Relaxed surfaces of Ru2B3 (P63/mmc)

Miller indices refer to the conventional cell with roughly a = 2.9 Å, c = 12.8 Å. A slab's termination, or an adsorbate's site, needn't be the most stable one. Unless it was free, the lattice is the bulk crystal's, which may come from another functional.

A (0001) slab (12 B and 8 Ru atoms), relaxed in RPBE:
20
Lattice="2.9334 0 0 0 5.0808 0 0 0 27.2834" pbc="T T F"
B 1.467 4.229 7.477
Ru 1.467 0.861 8.635
Ru 0 3.36 8.653
B 0 1.669 10.019
B 1.467 4.259 10.025
B 1.467 0.859 10.781
B 0 3.379 10.809
Ru 0 1.692 12.232
Ru 1.467 4.244 12.211
B 1.467 0.851 13.647
B 0 3.392 13.637
Ru 0 1.704 15.073
Ru 1.467 4.232 15.051
B 1.467 0.839 16.474
B 0 3.4 16.502
B 0 1.719 17.258
B 1.467 4.21 17.264
Ru 1.467 0.819 18.63
Ru 0 3.401 18.648
B 0 1.689 19.807

A (0001) slab with H added as an adsorbate (24 B, 1 H and 16 Ru atoms), relaxed in RPBE with the first 30 atoms held:
41
Lattice="2.9334 5.0808 0 -2.9334 5.0808 0 0 0 27.2834" pbc="T T F"
B -1.467 4.229 6.227
B 1.467 4.229 6.227
Ru 0 3.36 7.403
Ru -1.467 5.942 7.385
Ru 1.467 5.942 7.385
Ru 0 8.44 7.403
B 0 1.669 8.769
B -1.467 4.259 8.775
B 1.467 4.259 8.775
B 0 6.75 8.769
B -1.467 5.94 9.531
B 1.467 5.94 9.531
B 0 3.379 9.559
B 0 8.46 9.559
Ru 0 1.692 10.982
Ru -1.467 4.244 10.961
Ru 1.467 4.244 10.961
Ru 0 6.772 10.982
B 0 3.392 12.387
B -1.467 5.932 12.397
B 1.467 5.932 12.397
B 0 8.472 12.387
Ru 0 1.704 13.823
Ru -1.467 4.232 13.801
Ru 1.467 4.232 13.801
Ru 0 6.784 13.823
B -1.467 5.919 15.224
B 1.467 5.919 15.224
B 0 3.4 15.252
B 0 8.481 15.252
B 0 1.732 15.998
B -1.464 4.226 16.019
B 1.464 4.226 16.019
B 0 6.777 16.021
Ru 0 3.407 17.399
Ru -1.517 5.922 17.384
Ru 1.517 5.922 17.384
Ru 0 8.479 17.388
B 0 6.737 18.522
B 0 1.755 18.676
H 0 2.921 19.256

A (0001) slab with CO added as an adsorbate (24 B, 1 C, 1 O and 16 Ru atoms), relaxed in RPBE with the first 30 atoms held:
42
Lattice="2.9334 5.0808 0 -2.9334 5.0808 0 0 0 27.2834" pbc="T T F"
B -1.467 4.229 6.227
B 1.467 4.229 6.227
Ru 0 3.36 7.403
Ru -1.467 5.942 7.385
Ru 1.467 5.942 7.385
Ru 0 8.44 7.403
B 0 1.669 8.769
B -1.467 4.259 8.775
B 1.467 4.259 8.775
B 0 6.75 8.769
B -1.467 5.94 9.531
B 1.467 5.94 9.531
B 0 3.379 9.559
B 0 8.46 9.559
Ru 0 1.692 10.982
Ru -1.467 4.244 10.961
Ru 1.467 4.244 10.961
Ru 0 6.772 10.982
B 0 3.392 12.387
B -1.467 5.932 12.397
B 1.467 5.932 12.397
B 0 8.472 12.387
Ru 0 1.704 13.823
Ru -1.467 4.232 13.801
Ru 1.467 4.232 13.801
Ru 0 6.784 13.823
B -1.467 5.919 15.224
B 1.467 5.919 15.224
B 0 3.4 15.252
B 0 8.481 15.252
B 0.023 1.704 16.02
B 1.452 4.229 16.049
B -1.45 4.255 16.019
B 0.001 6.776 16
Ru -0.102 3.33 17.396
Ru -1.408 5.965 17.369
Ru 1.459 5.982 17.363
Ru 0.041 8.44 17.371
B -0.036 6.754 18.736
B 1.407 7.582 19.024
C -0.949 2.836 20.339
O -0.459 3.123 21.351

A (0001) slab with CO added as an adsorbate (24 B, 1 C, 1 O and 16 Ru atoms), relaxed in RPBE with the first 30 atoms held:
42
Lattice="2.9334 5.0808 0 -2.9334 5.0808 0 0 0 27.2834" pbc="T T F"
B -1.467 4.229 6.227
B 1.467 4.229 6.227
Ru 0 3.36 7.403
Ru -1.467 5.942 7.385
Ru 1.467 5.942 7.385
Ru 0 8.44 7.403
B 0 1.669 8.769
B -1.467 4.259 8.775
B 1.467 4.259 8.775
B 0 6.75 8.769
B -1.467 5.94 9.531
B 1.467 5.94 9.531
B 0 3.379 9.559
B 0 8.46 9.559
Ru 0 1.692 10.982
Ru -1.467 4.244 10.961
Ru 1.467 4.244 10.961
Ru 0 6.772 10.982
B 0 3.392 12.387
B -1.467 5.932 12.397
B 1.467 5.932 12.397
B 0 8.472 12.387
Ru 0 1.704 13.823
Ru -1.467 4.232 13.801
Ru 1.467 4.232 13.801
Ru 0 6.784 13.823
B -1.467 5.919 15.224
B 1.467 5.919 15.224
B 0 3.4 15.252
B 0 8.481 15.252
B -0.004 1.708 16.017
B -1.488 4.243 16.043
B 1.481 4.235 16.027
B -0.018 6.778 15.983
Ru 0.005 3.39 17.355
Ru 1.473 5.935 17.376
Ru -0.005 8.404 17.38
Ru -1.523 5.927 17.454
B -0.08 6.711 18.88
B 0.038 0.828 19.023
C 1.227 6.322 19.411
O -0.625 1.137 20.245

A (0001) slab (24 B and 16 Ru atoms), relaxed in RPBE with the first 30 atoms held:
40
Lattice="2.9334 5.0808 0 -2.9334 5.0808 0 0 0 27.2834" pbc="T T F"
B -1.467 4.229 6.227
B 1.467 4.229 6.227
Ru 0 3.36 7.403
Ru -1.467 5.942 7.385
Ru 1.467 5.942 7.385
Ru 0 8.44 7.403
B 0 1.669 8.769
B -1.467 4.259 8.775
B 1.467 4.259 8.775
B 0 6.75 8.769
B -1.467 5.94 9.531
B 1.467 5.94 9.531
B 0 3.379 9.559
B 0 8.46 9.559
Ru 0 1.692 10.982
Ru -1.467 4.244 10.961
Ru 1.467 4.244 10.961
Ru 0 6.772 10.982
B 0 3.392 12.387
B -1.467 5.932 12.397
B 1.467 5.932 12.397
B 0 8.472 12.387
Ru 0 1.704 13.823
Ru -1.467 4.232 13.801
Ru 1.467 4.232 13.801
Ru 0 6.784 13.823
B -1.467 5.919 15.224
B 1.467 5.919 15.224
B 0 3.4 15.252
B 0 8.481 15.252
B 0.023 1.704 16.03
B 1.44 4.222 16.009
B -1.451 4.254 16.027
B -0.009 6.771 16.004
Ru -0.109 3.33 17.426
Ru 1.465 5.945 17.365
Ru -1.4 5.969 17.391
Ru 0.013 8.463 17.373
B 0.004 6.776 18.73
B -1.461 2.539 18.802

A (0001) slab with H added as an adsorbate (24 B, 1 H and 16 Ru atoms), relaxed in RPBE with the first 30 atoms held:
41
Lattice="2.9334 5.0808 0 -2.9334 5.0808 0 0 0 27.2834" pbc="T T F"
B -1.467 4.229 6.227
B 1.467 4.229 6.227
Ru 0 3.36 7.403
Ru -1.467 5.942 7.385
Ru 1.467 5.942 7.385
Ru 0 8.44 7.403
B 0 1.669 8.769
B -1.467 4.259 8.775
B 1.467 4.259 8.775
B 0 6.75 8.769
B -1.467 5.94 9.531
B 1.467 5.94 9.531
B 0 3.379 9.559
B 0 8.46 9.559
Ru 0 1.692 10.982
Ru -1.467 4.244 10.961
Ru 1.467 4.244 10.961
Ru 0 6.772 10.982
B 0 3.392 12.387
B -1.467 5.932 12.397
B 1.467 5.932 12.397
B 0 8.472 12.387
Ru 0 1.704 13.823
Ru -1.467 4.232 13.801
Ru 1.467 4.232 13.801
Ru 0 6.784 13.823
B -1.467 5.919 15.224
B 1.467 5.919 15.224
B 0 3.4 15.252
B 0 8.481 15.252
B 0.033 1.693 16.033
B 1.466 4.238 16.011
B -1.454 4.268 16.031
B 0.001 6.777 15.996
Ru -0.058 3.358 17.421
Ru -1.379 5.98 17.383
Ru 1.458 5.95 17.363
Ru 0.013 8.455 17.37
B 0.01 6.782 18.754
B 1.458 7.614 18.841
H -0.469 3.117 19.353
